Relaxed structures: amorphous SiO2/HfO2 with an oxide layer of 75% Y and 25% Zr

Each slab has the added oxide between SiO2 below and HfO2 above. Learned potentials melted, quenched and relaxed it. DFT then relaxed only its middle, for up to 12 steps.

A slab (Hf24O109Si24Y6Zr2), relaxed in r2SCAN:
165
Lattice="10.5 0 0 0 10.5 0 0 0 29" pbc="T T F"
O 7.487 4.775 5.085
O 4.785 4.361 5.194
O 6.222 2.207 5.357
O 9.976 4.324 5.518
O 2.153 3.563 5.554
Si 6.265 3.812 5.643
O 9.567 6.902 5.55
O 0.274 1.742 5.844
Si 8.825 5.439 5.848
O 1.538 8.068 5.77
O 9.984 9.557 5.939
O 6.051 10.086 5.917
O 8.296 1.01 6.011
Si 0.625 3.317 6.088
Si 3.409 4.463 6.077
O 2.889 5.972 6.099
O 4.306 8.141 6.174
Si 6.728 1.001 6.341
Si 10.488 8.053 6.288
Si 9.77 0.587 6.431
Si 2.859 7.511 6.539
Si 5.507 8.925 6.92
O 6.395 3.799 7.264
O 8.242 5.737 7.334
O 6.797 7.999 7.358
O 0.604 3.731 7.643
O 3.838 4.085 7.611
O 0.049 7.833 7.94
O 9.853 0.628 8.038
O 6.477 1.127 7.969
O 2.609 7.785 8.122
Si 7.15 6.618 8.151
O 4.895 9.647 8.239
Si 5.287 4.387 8.273
O 5.663 5.964 8.339
Si 1.28 7.929 9.007
Si 5.608 0.304 9.091
Si 0.384 3.653 9.215
O 9.418 4.242 9.446
Si 9.629 1.089 9.551
O 7.852 6.861 9.59
O 4.445 1.272 9.721
O 0.474 2.087 9.706
O 8.274 2.078 9.841
O 5.208 3.759 9.75
O 1.192 6.661 9.972
O 1.418 9.168 10.025
O 6.504 10.234 10.261
O 1.17 4.288 10.525
Si 4.704 2.522 10.7
Si 8.617 3.491 10.671
O 9.562 0.114 10.772
O 7.507 4.611 11.011
Si 8.046 6.178 11.044
Si 0.719 5.765 11.186
O 9.651 6.051 11.493
O 3.449 3.012 11.636
Si 1.73 9.319 11.63
Y 7.584 0.7 11.711
O 5.866 2.304 11.849
O 2.149 0.321 11.903
O 9.446 2.968 11.939
Y 1.224 2.209 11.959
O 7.118 6.926 12.099
O 2.846 8.199 12.148
O 1.667 5.853 12.514
O 0.411 8.869 12.533
Si 2.813 6.899 13.127
O 8.253 9.701 13.061
Y 4.839 3.833 13.228
O 4.261 6.127 13.277
O 10.393 0.789 13.444
Si 9.8 9.723 13.352
Hf 6.541 6.55 13.95
O 6.74 4.627 14.062
O 1.412 2.621 14.285
O 8.318 7.049 14.564
O 2.247 7.298 14.63
Si 0.679 1.252 14.811
O 9.947 9.306 14.941
O 1.724 0.117 15.326
O 3.902 3.807 15.263
O 6.073 2.172 15.499
Y 8.186 3.745 15.795
Zr 1.278 8.644 15.769
O 6.868 9.776 15.813
O 10.071 1.709 15.918
Y 1.573 4.124 15.908
O 6.21 7.023 15.959
Zr 8.219 8.427 15.961
Si 5.1 3.262 16.21
O 10.078 4.805 16.181
O 10.233 7.647 16.643
O 6.231 4.32 16.701
Y 6.524 0.747 17.236
O 4.449 2.555 17.544
O 8.203 2.374 17.632
O 1.459 2.701 17.62
O 2.128 8.166 17.584
Hf 6.311 6.143 17.704
O 8.652 10.192 17.739
Hf 9.968 1.272 17.938
O 8.192 5.036 17.861
O 1.424 5.414 17.927
Hf 9.903 6.154 17.903
O 4.471 10.461 17.85
O 1.195 0.089 17.958
O 4.408 5.176 17.962
O 7.917 7.568 18.037
Hf 2.912 1.237 18.22
Hf 3.101 6.597 18.527
O 5.002 7.556 18.488
O 10.2 7.825 19.314
O 10.011 2.634 19.444
Hf 8.083 3.634 19.37
Hf 4.764 3.746 19.43
Hf 1.236 3.867 19.416
Hf 8.473 9.046 19.384
Hf 1.26 9.093 19.405
Hf 4.636 9.231 19.429
O 6.38 2.568 19.507
O 2.989 2.622 19.681
O 6.553 9.913 19.694
O 6.436 5.136 19.806
O 10.031 5.13 19.802
O 10.005 10.375 19.896
O 2.94 10.48 19.883
O 2.919 5.15 19.974
O 2.917 7.944 19.971
O 1.23 3.973 21.535
O 4.733 3.97 21.533
O 8.227 3.972 21.532
O 1.235 9.223 21.539
O 4.728 9.221 21.532
O 8.229 9.221 21.535
O 4.728 1.249 21.732
O 8.23 1.248 21.729
O 1.23 1.25 21.731
O 1.231 6.501 21.729
O 4.731 6.498 21.727
O 8.231 6.5 21.73
Hf 2.979 0.136 22.021
Hf 6.478 0.136 22.017
Hf 9.98 0.137 22.02
Hf 2.98 5.386 22.015
Hf 6.479 5.386 22.016
Hf 9.98 5.388 22.017
Hf 1.23 2.724 23.119
Hf 4.729 2.724 23.12
Hf 8.229 2.724 23.117
Hf 1.232 7.972 23.121
Hf 4.731 7.973 23.117
Hf 8.23 7.973 23.12
O 2.978 1.577 23.546
O 6.48 1.578 23.542
O 9.979 1.578 23.544
O 2.981 4.019 23.491
O 6.48 4.02 23.493
O 9.977 4.02 23.491
O 2.982 6.825 23.542
O 6.481 6.827 23.541
O 9.981 6.827 23.544
O 2.983 9.268 23.497
O 6.477 9.269 23.492
O 9.979 9.269 23.495

A slab (Hf24O109Si24Y6Zr2), relaxed in r2SCAN:
165
Lattice="10.5 0 0 0 10.5 0 0 0 29" pbc="T T F"
O 8.751 1.072 5.071
O 0.899 1.515 5.188
O 9.747 3.645 5.279
O 7.981 8.925 5.349
O 6.188 0.344 5.549
O 3.649 1.097 5.603
O 9.071 6.394 5.555
Si 9.928 2.061 5.659
Si 7.746 10.481 5.788
O 7.373 4.471 5.928
Si 8.949 4.845 6.06
Si 2.13 1.106 6.186
Si 8.864 7.868 6.23
O 10.311 8.581 6.309
Si 5.07 1.144 6.401
O 5.533 2.681 6.567
O 1.906 10.106 6.763
Si 6.373 3.944 7.078
O 9.815 1.931 7.288
O 2.064 2.247 7.32
O 8.029 0.079 7.394
O 5.334 5.141 7.419
Si 0.784 9.171 7.446
O 9.45 4.824 7.617
O 8.181 7.773 7.715
O 4.922 0.519 7.901
O 1.421 7.861 8.132
Si 9.256 0.728 8.227
O 7.304 3.575 8.372
O 10.433 10.126 8.458
O 3.167 4.187 8.568
Si 4.35 5.271 8.687
Si 2.384 2.801 8.783
O 3.718 6.763 8.767
Si 8.494 4.527 8.881
Si 4.186 0.315 9.311
Si 8.023 7.502 9.269
Si 2.67 7.908 9.291
O 3.391 9.406 9.268
O 3.23 1.617 9.546
O 8.048 5.919 9.547
O 1.054 2.97 9.644
O 8.794 1.185 9.674
O 6.624 7.964 9.969
O 9.108 3.748 10.099
O 9.224 8.202 10.106
O 4.993 4.939 10.169
O 5.376 0.345 10.44
Si 0.065 3.515 10.761
O 2.206 7.699 10.81
Si 9.03 1.236 11.273
O 0.438 4.889 11.416
O 5.17 2.701 11.521
Si 6.724 8.069 11.585
Si 9.315 8.917 11.577
Si 5.903 1.29 11.657
Si 4.781 4.268 11.655
O 9.913 10.406 11.654
O 7.525 1.488 11.834
O 10.082 2.362 11.819
O 7.756 9.261 11.956
O 3.18 4.389 12.175
O 5.28 8.346 12.293
O 7.406 6.821 12.367
Y 9.42 5.808 12.531
O 10.141 7.888 12.5
O 5.698 4.916 12.774
Y 2.034 7.898 12.943
O 5.411 0.53 13.008
Si 4.991 9.546 13.467
Si 2.59 4.971 13.578
O 1.089 5.726 13.705
O 3.462 9.325 13.82
O 3.539 6.292 13.982
Y 5.795 6.625 14.046
O 6.13 9.061 14.554
O 8.962 5.136 14.726
O 2.768 4.061 14.896
O 0.903 8.139 14.878
O 8.815 0.097 15.239
O 6.956 2.099 15.522
O 5.745 4.75 15.52
Hf 7.469 3.953 15.596
Hf 0.131 6.452 15.561
Zr 7.019 10.468 15.819
Y 0.144 9.852 15.896
O 4.916 0.438 16.071
O 2.075 0.494 16.083
Hf 3.74 5.391 16.143
O 9.147 7.684 16.117
O 5.013 7.051 16.153
O 1.971 6.336 16.443
Si 3.487 10.488 16.64
O 3.677 3.797 17.5
O 3.428 9.057 17.489
O 7.506 3.71 17.601
O 7.035 8.972 17.558
Y 5.449 2.321 17.697
O 10.431 3.551 17.784
O 10.487 6.26 17.849
O 10.415 0.913 17.852
O 7.307 0.999 17.869
Y 1.775 2.336 17.856
O 7.18 6.363 17.944
O 0.295 8.79 17.875
O 3.609 1.022 18.002
Hf 5.507 7.524 18.014
Hf 8.846 7.6 18.091
O 3.717 6.376 18.184
Hf 1.869 7.465 18.24
Hf 8.925 2.299 18.369
O 5.495 3.764 19.409
Hf 0.105 4.877 19.421
Hf 7.053 10.184 19.423
O 1.913 3.821 19.508
Zr 3.724 4.798 19.471
Hf 7.168 4.967 19.463
O 5.304 8.998 19.474
O 8.828 9.072 19.506
Hf 0.185 10.158 19.468
Hf 3.625 10.182 19.544
O 1.991 8.971 19.698
O 8.86 3.733 19.804
O 1.807 1.018 19.864
O 5.428 1.007 19.88
O 1.74 6.309 19.876
O 5.505 6.287 19.905
O 8.908 6.298 19.875
O 8.897 1.039 19.959
O 0.143 5.138 21.573
O 3.635 5.131 21.57
O 7.137 5.132 21.568
O 0.136 10.388 21.568
O 3.637 10.383 21.566
O 7.141 10.381 21.566
O 0.139 2.416 21.759
O 3.638 2.409 21.763
O 7.14 2.408 21.762
O 0.14 7.664 21.762
O 3.638 7.657 21.765
O 7.14 7.658 21.763
Hf 1.886 1.297 22.048
Hf 5.388 1.295 22.05
Hf 8.89 1.296 22.052
Hf 1.888 6.545 22.057
Hf 5.388 6.544 22.053
Hf 8.89 6.547 22.052
Hf 0.14 3.881 23.154
Hf 3.638 3.88 23.154
Hf 7.139 3.88 23.152
Hf 0.14 9.134 23.152
Hf 3.639 9.131 23.15
Hf 7.14 9.131 23.151
O 1.889 5.175 23.533
O 5.387 5.173 23.526
O 8.886 5.174 23.524
O 1.887 10.426 23.521
O 5.388 10.424 23.523
O 8.887 10.424 23.527
O 1.887 2.732 23.578
O 5.389 2.732 23.576
O 8.891 2.732 23.579
O 1.889 7.985 23.581
O 5.389 7.983 23.577
O 8.89 7.983 23.579

A slab (Hf24O109Si24Y6Zr2), relaxed in r2SCAN:
165
Lattice="10.5 0 0 0 10.5 0 0 0 30" pbc="T T F"
O 8.5 3.417 5.189
O 6.526 1.433 5.708
Si 7.221 2.867 6.109
O 3.839 0.305 6.277
O 5.876 3.805 6.322
Si 9.366 3.855 6.579
Si 5.399 0.698 6.674
O 9.153 5.465 6.731
O 0.466 3.497 6.799
O 6.089 9.77 6.942
O 1.533 9.385 7.129
Si 2.679 0.043 7.425
O 3.312 3.668 7.422
O 8.234 2.994 7.461
O 7.688 7.738 7.519
Si 4.943 3.433 7.633
O 1.906 1.447 7.657
Si 1.785 3.06 7.724
O 5.182 1.82 7.864
Si 8.811 6.591 7.852
O 10.291 7.312 8.044
Si 6.584 8.789 8.109
Si 1.046 8.331 8.307
O 5.242 8.067 8.732
O 5.672 4.279 8.812
O 2.461 7.602 8.751
O 3.459 9.999 8.771
O 8.081 5.749 9.05
O 1.367 3.552 9.22
O 7.314 9.8 9.158
Si 3.756 8.474 9.303
O 0.505 9.265 9.521
O 0.146 1.237 9.845
Si 6.719 5.136 9.754
O 7.861 1.603 10.417
Si 0.931 2.547 10.401
O 5.865 6.221 10.624
Si 0.107 10.318 10.615
Si 7.678 10.499 10.589
O 7.404 4.175 10.84
O 3.939 8.073 10.872
O 2.37 2.025 10.968
O 9.11 9.96 11.149
Si 7.456 2.732 11.495
O 10.438 3.082 11.533
Si 4.807 6.915 11.658
O 6.506 10.334 11.736
O 1.272 10.269 11.763
O 5.861 2.384 11.899
Si 2.427 0.871 12.091
O 3.963 0.362 12.155
O 3.799 5.764 12.234
Si 5.469 0.877 12.464
O 5.554 7.572 12.942
O 8.164 2.834 12.95
O 1.649 4.297 13.026
Si 3.018 4.98 13.414
O 1.981 1.542 13.489
Zr 0.012 3.132 13.503
O 3.979 3.75 14.012
O 5.613 1.189 14.053
O 9.649 4.821 14.144
Y 6.392 3.409 14.247
O 10.022 1.302 14.546
O 2.693 6.042 14.643
O 8.28 7.123 14.732
Zr 6.254 7.291 14.777
O 6.168 5.398 14.874
Hf 2.946 2.345 15.046
Si 9.278 5.967 15.177
O 3.616 0.243 15.539
O 1.304 3.28 15.527
O 2.08 8.449 15.791
Si 10.236 0.584 15.929
Si 2.877 6.968 15.923
O 6.497 9.193 15.945
O 0.015 6.553 16.049
O 4.455 7.297 16.116
Y 5.692 0.728 16.217
O 7.1 2.489 16.162
O 9.533 9.677 16.353
Si 2.655 9.857 16.444
O 1.348 0.424 16.505
O 8.703 4.913 16.45
O 4.202 2.66 16.582
O 9.881 1.697 17.122
Y 0.684 4.578 17.103
O 2.28 6.346 17.348
O 7.205 6.977 17.373
Hf 7.787 9.139 17.463
Y 0.488 8.017 17.707
Hf 8.134 2.529 17.814
Si 8.049 5.656 17.766
O 3.174 9.361 17.894
O 7.557 0.592 18.067
O 5.08 1.002 18.321
Y 4.953 7.085 18.283
O 1.946 3.284 18.366
O 7.217 4.422 18.428
Hf 3.919 2.738 18.563
O 9.423 6.016 18.602
Hf 0.873 1.474 18.69
O 9.165 8.662 18.806
O 9.906 3.401 18.885
O 4.409 4.796 18.866
O 0.839 9.917 18.881
O 6.3 9.02 19.017
O 2.722 1.17 19.441
Hf 6.201 0.783 19.916
O 3.61 7.708 19.928
O 7.678 2.391 20.008
O 6.314 6.482 19.997
O 0.73 7.487 20.044
Hf 2.882 9.66 20.031
O 5.195 2.591 20.216
O 10.161 1.196 20.286
Hf 6.166 4.398 20.356
Y 2.799 5.761 20.397
Hf 9.936 9.475 20.5
Hf 9.802 6.239 20.58
Hf 9.437 3.007 20.77
Hf 6.69 8.237 20.831
O 4.769 10.148 20.978
O 7.888 10.138 21.034
O 8.245 4.764 21.114
O 0.76 4.872 21.082
O 8.546 7.659 21.099
O 4.571 5.066 21.317
O 1.278 9.91 21.26
O 2.85 3.563 22.815
O 6.346 3.567 22.818
O 9.852 3.571 22.814
O 2.851 8.815 22.806
O 6.351 8.818 22.811
O 9.851 8.82 22.814
O 2.852 0.841 23.009
O 6.353 0.846 23.003
O 9.852 0.847 23.001
O 2.85 6.089 23.002
O 6.352 6.093 23.005
O 9.85 6.097 23.012
Hf 1.098 4.978 23.297
Hf 4.601 4.974 23.296
Hf 8.102 4.981 23.299
Hf 1.101 10.229 23.293
Hf 4.603 10.228 23.293
Hf 8.102 10.229 23.293
Hf 2.852 2.312 24.399
Hf 6.352 2.312 24.399
Hf 9.853 2.313 24.395
Hf 2.852 7.562 24.39
Hf 6.352 7.565 24.394
Hf 9.852 7.567 24.399
O 1.1 1.163 24.822
O 4.604 1.165 24.82
O 8.102 1.164 24.821
O 1.097 3.606 24.771
O 4.597 3.607 24.775
O 8.103 3.605 24.769
O 1.103 6.416 24.823
O 4.601 6.416 24.817
O 8.099 6.417 24.828
O 1.103 8.857 24.765
O 4.601 8.857 24.764
O 8.101 8.859 24.767

A slab (Hf24O109Si24Y6Zr2), relaxed in r2SCAN:
165
Lattice="10.5 0 0 0 10.5 0 0 0 29" pbc="T T F"
O 8.848 3.365 5.24
O 1.021 2.878 5.26
O 9.662 0.844 5.39
O 3.728 3.622 5.425
O 1.872 5.429 5.447
O 8.934 8.699 5.387
O 8.555 5.945 5.469
O 5.6 1.878 5.728
O 6.349 4.383 5.722
Si 10.038 2.383 5.78
Si 2.183 3.877 5.855
Si 7.954 4.515 5.986
O 3.03 7.819 6.074
Si 8.817 10.15 6.122
Si 5.149 3.364 6.173
Si 9.135 7.288 6.189
O 4.617 9.996 6.242
O 7.244 10.468 6.239
Si 1.817 6.752 6.402
O 0.26 7.228 6.366
Si 5.798 0.552 6.619
Si 4.233 8.568 6.909
O 5.679 7.827 7.104
O 10.024 2.492 7.408
O 2.139 3.711 7.476
O 8.223 7.359 7.548
O 8.171 4.303 7.601
O 9.385 9.998 7.623
O 4.959 3.397 7.801
O 2.187 6.271 7.913
O 5.723 0.973 8.201
Si 9.48 3.697 8.35
Si 6.803 7.678 8.273
O 3.749 8.803 8.423
O 1.15 9.013 8.421
O 0.044 4.913 8.452
Si 1.66 4.864 8.508
Si 10.202 9.527 8.905
Si 5.349 2.375 8.968
O 6.348 6.416 9.212
O 6.888 8.957 9.261
Si 2.517 9.278 9.323
O 2.741 0.342 9.536
O 10.452 0.392 9.705
O 9.491 2.879 9.751
O 6.548 3.055 9.839
O 4.154 2.353 10.03
O 2.242 4.822 9.995
O 9.325 8.614 9.965
Si 10.472 1.78 10.459
O 1.504 2.339 10.511
Si 2.919 1.51 10.625
Si 7.835 8.946 10.611
Si 5.984 6.587 10.762
O 2.5 8.652 10.81
O 4.54 7.14 11.117
Si 6.606 3.621 11.356
O 7.128 7.607 11.432
O 7.755 10.218 11.546
Si 1.878 4.956 11.57
O 6.092 5.169 11.569
O 8.192 3.697 11.699
O 0.279 4.56 11.766
Si 3.184 7.647 11.891
O 10.142 1.524 12.017
O 2.086 6.476 12.039
O 3.14 1.15 12.167
O 6.081 2.526 12.412
O 2.692 3.963 12.506
Si 9.35 4.503 12.538
Y 8.086 1.44 12.842
O 8.83 5.9 13.048
Y 1.28 2.588 13.286
O 3.607 8.145 13.354
O 9.575 3.393 13.724
Y 4.62 1.462 13.84
Y 7.01 6.756 13.762
O 6.907 0.904 14.559
O 2.591 1.66 14.729
O 7.765 8.546 14.726
O 7.093 4.926 14.904
O 4.742 9.984 15.011
O 5.113 6.507 15.345
O 1.341 4.068 15.355
Hf 3.93 8.116 15.404
O 4.654 3.155 15.541
O 10.061 6.585 15.532
Y 9.101 4.421 15.628
O 10.294 10.285 15.808
Hf 9.45 8.449 15.946
Zr 6.519 10.072 15.953
O 2.212 7.551 16.099
O 9.339 2.276 16.26
Hf 2.723 2.779 16.31
Hf 5.646 4.705 16.271
Zr 1.295 5.822 16.537
Si 10.271 1.047 16.84
O 7.848 8.934 17.118
O 2.972 4.697 17.202
O 1.248 1.611 17.302
O 7.481 4.113 17.321
O 4.881 8.617 17.25
O 6.55 1.052 17.435
O 10.256 4.819 17.461
O 3.711 1.55 17.864
O 10.048 8.069 17.86
Hf 8.12 2.284 18.106
O 9.435 0.786 18.195
O 5.203 4.798 18.294
O 1.53 6.262 18.906
Hf 8.132 8.438 19.024
Hf 5.411 1.138 19.201
Hf 2.273 1.398 19.248
Hf 3.388 4.775 19.172
O 6.659 7.06 19.167
Hf 5.043 8.31 19.218
O 1.598 9.999 19.193
O 1.62 3.423 19.345
Hf 0.08 4.791 19.373
O 6.567 9.729 19.396
O 6.699 2.596 19.534
Hf 0.667 8.36 19.46
Y 7.019 4.861 19.553
O 9.106 3.396 19.657
O 3.976 2.815 19.935
O 9.268 6.441 19.87
O 3.995 6.604 19.885
O 4.071 10.152 19.87
O 9.496 9.506 19.959
O 0.175 1.231 21.497
O 5.428 1.234 21.517
O 0.175 4.726 21.501
O 5.425 4.732 21.516
O 0.175 8.232 21.499
O 5.428 8.228 21.515
O 2.899 1.23 21.704
O 8.146 1.227 21.701
O 2.901 4.726 21.707
O 8.146 4.729 21.694
O 2.902 8.231 21.706
O 8.147 8.227 21.691
Hf 4.017 2.978 22.002
Hf 9.264 2.978 21.979
Hf 4.018 6.479 22
Hf 9.266 6.478 21.979
Hf 4.016 9.981 21.999
Hf 9.264 9.977 21.978
Hf 1.423 1.228 23.087
Hf 6.682 1.226 23.098
Hf 1.427 4.725 23.089
Hf 6.683 4.728 23.096
Hf 1.427 8.229 23.087
Hf 6.684 8.225 23.094
O 0.133 2.977 23.454
O 2.575 2.975 23.523
O 5.388 2.982 23.476
O 7.831 2.979 23.512
O 0.134 6.479 23.453
O 2.573 6.478 23.516
O 5.387 6.479 23.475
O 7.831 6.478 23.51
O 0.131 9.983 23.453
O 2.572 9.978 23.52
O 5.387 9.981 23.471
O 7.83 9.972 23.512

A slab (Hf24O109Si24Y6Zr2), relaxed in r2SCAN:
165
Lattice="10.5 0 0 0 10.5 0 0 0 29" pbc="T T F"
O 0.058 4.29 5.01
O 0.013 8.662 5.002
O 9.067 2.102 5.119
O 8.322 10.027 5.081
O 1.52 6.485 5.253
O 8.272 7.332 5.276
O 2.578 8.879 5.342
O 6.614 1.457 5.4
O 2.605 4.09 5.375
O 8.034 4.657 5.472
Si 9.26 3.594 5.679
Si 1.323 4.971 5.75
Si 1.286 8.006 5.73
Si 9.034 8.709 5.652
Si 8.101 0.973 5.755
O 4.821 10.1 5.765
O 4.25 2.17 5.859
O 4.728 7.453 5.896
O 4.949 4.838 6.198
Si 3.943 8.838 6.192
Si 5.319 1.043 6.255
Si 3.852 3.66 6.287
Si 8.076 6.075 6.279
Si 5.199 6.271 6.902
O 6.773 6.34 7.163
O 9.481 3.463 7.296
O 1.049 8.034 7.343
O 9.126 8.83 7.276
O 8.233 0.871 7.378
O 1.112 4.947 7.378
O 9.29 6.03 7.361
O 5.707 0.946 7.846
O 3.523 3.583 7.848
O 3.565 8.89 7.771
Si 10.117 4.784 8
O 4.507 6.543 8.35
Si 10.39 8.672 8.279
Si 7.152 0.854 8.597
O 1.491 1.993 8.624
O 0.404 10.135 8.723
Si 3.866 7.884 8.988
Si 2.934 2.705 9.079
O 7.33 2.143 9.545
O 7.605 10.035 9.473
Si 0.714 0.947 9.604
O 3.92 1.566 9.56
O 10.198 4.873 9.584
O 9.624 8.078 9.592
O 2.586 7.496 9.938
O 4.778 8.73 10.015
O 9.826 1.585 10.224
Si 8.249 8.73 10.256
O 2.666 3.67 10.381
O 7.03 7.681 10.463
Si 8.418 2.207 10.738
O 1.572 0.431 10.896
Y 3.884 0.233 11.115
O 8.538 3.777 11.232
Si 9.854 4.754 11.156
Si 5.773 8.225 11.424
Si 2.889 7.169 11.515
Si 2.125 4.145 11.816
O 4.522 7.072 11.806
O 8.757 9.111 11.76
O 0.527 3.888 11.894
O 2.317 5.739 11.896
O 5.762 9.812 11.851
O 9.446 6.029 11.975
O 7.805 1.676 12.104
Y 0.436 9.686 12.424
O 2.323 8.3 12.511
O 4.508 1.523 12.655
O 6.496 7.833 12.957
O 2.836 3.493 13.13
O 5.423 4.02 13.347
Y 7.376 10.407 13.255
Si 4.304 2.837 13.488
Y 7.617 3.512 13.542
Y 8.541 7.23 13.456
O 9.564 0.235 13.614
Y 5.148 6.446 13.995
O 10.438 8.012 14.009
O 7.264 5.619 14.381
O 6.775 1.754 14.548
O 1.469 9.965 14.454
O 2.162 5.94 14.761
Hf 1.88 7.981 14.811
O 4.302 2.425 15.14
O 8.046 9.222 15.113
O 3.879 7.958 15.258
Zr 10.107 9.952 15.38
O 8.496 3.86 15.745
Si 5.759 1.929 15.777
O 4.773 5.411 15.969
O 9.895 1.199 16.084
Hf 2.801 4.75 16.165
O 6.42 7.348 16.249
Zr 6.905 5.148 16.405
O 1.389 3.328 16.591
O 0.824 8.38 16.59
O 5.995 0.601 16.734
O 6.141 3.096 16.873
Hf 7.112 9.209 16.893
Hf 9.829 2.933 16.977
Hf 4.503 7.353 17.169
O 2.528 6.171 17.575
O 3.637 3.848 17.916
O 8.727 9.608 17.929
O 7.796 5.812 17.951
O 5.576 8.818 18.121
O 8.369 1.851 18.208
O 3.126 8.61 18.183
Hf 2.247 2.426 18.309
O 0.443 1.605 18.421
Hf 1.213 7.992 18.54
O 3.57 1.01 18.61
Hf 6.499 1.91 18.586
O 9.965 4.129 18.575
O 4.988 6.188 18.73
Hf 9.555 0.437 19.264
O 10.173 7.057 19.34
Hf 4.232 9.81 19.314
Hf 3.443 5.288 19.396
Hf 9.016 5.555 19.451
O 0.726 9.706 19.628
O 5.996 0.292 19.698
O 6.513 3.468 19.771
O 2.176 3.572 19.955
O 2.149 6.669 20.156
O 8.196 0.929 20.806
O 0.107 1.478 21.04
O 3.186 9.522 21.024
O 10.265 4.819 21.197
O 8.007 5.861 21.261
O 8.179 8.692 21.317
O 4.59 5.076 21.377
O 5.494 8.45 21.459
Hf 1.098 3.244 21.623
Hf 6.082 3.557 21.644
Hf 6.524 10.296 21.726
Hf 1.383 10.399 21.658
O 5.387 1.635 21.799
Hf 0.989 6.506 21.88
O 0.531 8.475 21.995
O 2.41 1.795 22.15
Hf 6.661 6.979 22.406
Hf 9.081 1.48 22.569
O 2.026 4.701 22.629
O 7.715 2.976 22.69
Hf 8.87 4.788 22.786
Hf 3.869 8.615 22.861
Hf 9.254 8.759 23.027
O 6.592 5.051 23.092
O 2.573 7.029 23.087
O 10.402 0.031 23.179
Hf 3.996 1.386 23.232
O 10.178 3.169 23.212
Hf 3.88 5.288 23.192
O 7.904 10.437 23.234
O 9.953 6.448 23.272
O 2.675 10.178 23.391
O 5.188 10.196 23.352
O 4.958 7.001 23.625
O 4.327 3.336 23.706
O 7.72 7.737 23.799

A slab (Hf24O109Si24Y6Zr2), relaxed in r2SCAN:
165
Lattice="10.5 0 0 0 10.5 0 0 0 29" pbc="T T F"
O 4.976 3.59 5.267
O 7.311 4.863 5.319
O 5.118 6.359 5.328
O 6.064 8.851 5.38
O 5.819 0.955 5.469
O 8.28 0.032 5.6
O 0.345 1.408 5.646
O 8.697 2.614 5.574
O 3.318 1.573 5.746
Si 5.746 4.946 5.784
Si 4.845 2.131 6.019
O 3.46 8.271 5.983
Si 6.719 10.214 6.004
Si 9.296 1.217 6.15
Si 8.514 4.124 6.131
O 9.864 5.05 6.077
Si 5.002 7.804 6.057
Si 1.825 1.175 6.324
O 1.703 10.051 6.329
O 1.164 7.209 6.535
Si 2.095 8.552 6.809
Si 0.31 5.913 7.109
O 5.679 4.941 7.417
O 5.481 2.404 7.529
O 1.847 2.175 7.612
O 7.958 3.794 7.628
O 6.62 9.999 7.642
O 5.318 7.782 7.657
O 9.252 0.925 7.779
O 1.253 4.799 7.841
Si 6.4 3.652 8.101
O 9.771 6.56 8.134
O 2.117 8.838 8.408
Si 1.799 3.466 8.59
Si 5.643 9.071 8.591
O 8.858 8.914 8.808
O 4.357 10.012 8.909
Si 8.941 0.039 9.076
O 3.243 3.895 9.115
Si 9.586 7.58 9.482
Si 2.938 9.653 9.526
O 6.262 3.612 9.715
O 7.596 0.57 9.828
O 0.904 2.801 9.826
O 10.218 0.327 10.005
O 2.292 0.529 10.007
O 6.325 8.737 9.995
O 0.574 7.724 10.129
Si 0.93 1.287 10.426
Y 4.165 5.047 10.553
O 3.085 8.526 10.674
O 8.743 7.222 10.9
Si 6.84 10.054 10.868
O 8.59 3.945 11.025
Si 6.966 3.859 11.197
Si 1.754 7.767 11.24
O 2.341 6.242 11.453
O 6.154 5.225 11.584
O 5.64 0.178 11.677
O 8.085 9.571 11.793
O 0.877 1.237 12.036
O 0.501 4.559 12.092
O 3.227 4.07 12.162
Si 8.282 8.039 12.303
O 6.643 2.877 12.426
Si 9.478 4.142 12.373
Si 1.994 5.006 12.568
O 1.367 8.462 12.601
O 6.843 7.672 13.013
O 9.588 2.73 13.248
O 8.709 5.222 13.283
Y 5.782 1.215 13.481
Si 0.444 1.79 13.467
O 9.224 8.156 13.666
Y 6.487 5.548 13.795
O 1.935 5.616 14.05
O 1.736 2.533 14.062
Y 0.679 9.04 14.421
O 7.509 0.341 14.535
O 10.438 0.699 14.556
O 5.202 9.478 14.85
O 4.737 5.073 14.968
Hf 7.138 8.875 15.033
O 4.74 2.377 15.088
Y 9.349 5.885 15.278
O 2.707 10.455 15.283
Y 8.628 2.139 15.442
O 7.226 3.969 15.362
O 7.432 6.922 15.48
O 3.153 7.855 15.483
Zr 2.828 2.117 15.646
Zr 3.066 5.787 15.743
Si 3.799 9.3 15.675
O 10.072 3.814 15.78
O 0.321 7.387 15.816
O 2.226 3.981 16.329
Hf 5.665 3.684 16.538
O 6.963 1.966 17.124
O 7.009 9.435 17.057
O 4.235 9.581 17.254
O 1.627 1.812 17.402
O 4.551 5.198 17.41
O 4.337 2.06 17.488
Hf 0.435 3.688 17.535
O 9.693 9.218 17.539
O 9.626 1.929 17.561
O 9.759 5.628 17.603
O 2.079 6.275 17.749
Hf 5.813 0.437 17.767
Hf 0.415 7.409 17.77
O 1.669 8.994 18.005
Hf 0.502 0.249 18.171
O 7.215 4.05 18.565
O 7.307 7.308 18.945
Hf 8.217 2.265 19.005
O 1.966 3.899 19.022
Hf 3.449 5.451 19.039
Hf 8.227 9.065 18.952
Hf 3.091 2.214 19.106
Hf 8.333 5.637 19.088
Hf 3.308 9.232 19.11
O 7.193 0.402 19.22
O 4.573 0.325 19.497
O 2.016 0.438 19.489
O 9.653 3.763 19.482
O 4.092 7.393 19.523
O 9.807 7.417 19.54
O 9.684 0.355 19.608
O 4.439 3.741 19.641
O 3.26 2.105 21.199
O 8.511 2.101 21.199
O 3.262 5.598 21.194
O 8.509 5.603 21.194
O 3.259 9.114 21.192
O 8.508 9.113 21.19
O 0.535 2.103 21.398
O 5.785 2.1 21.388
O 0.532 5.6 21.391
O 5.783 5.596 21.395
O 0.533 9.104 21.388
O 5.782 9.099 21.391
Hf 4.666 0.35 21.68
Hf 9.916 0.353 21.683
Hf 4.667 3.846 21.685
Hf 9.919 3.849 21.686
Hf 4.672 7.348 21.681
Hf 9.92 7.353 21.678
Hf 2.003 2.101 22.785
Hf 7.25 2.097 22.781
Hf 2.005 5.6 22.777
Hf 7.255 5.597 22.78
Hf 2.004 9.105 22.775
Hf 7.255 9.101 22.777
O 3.296 7.354 23.147
O 8.547 7.354 23.147
O 0.851 0.35 23.209
O 8.542 0.349 23.155
O 3.293 0.353 23.154
O 6.099 0.35 23.206
O 6.102 3.845 23.21
O 0.854 3.854 23.212
O 3.295 3.852 23.158
O 8.542 3.852 23.154
O 6.108 7.348 23.206
O 0.857 7.353 23.2
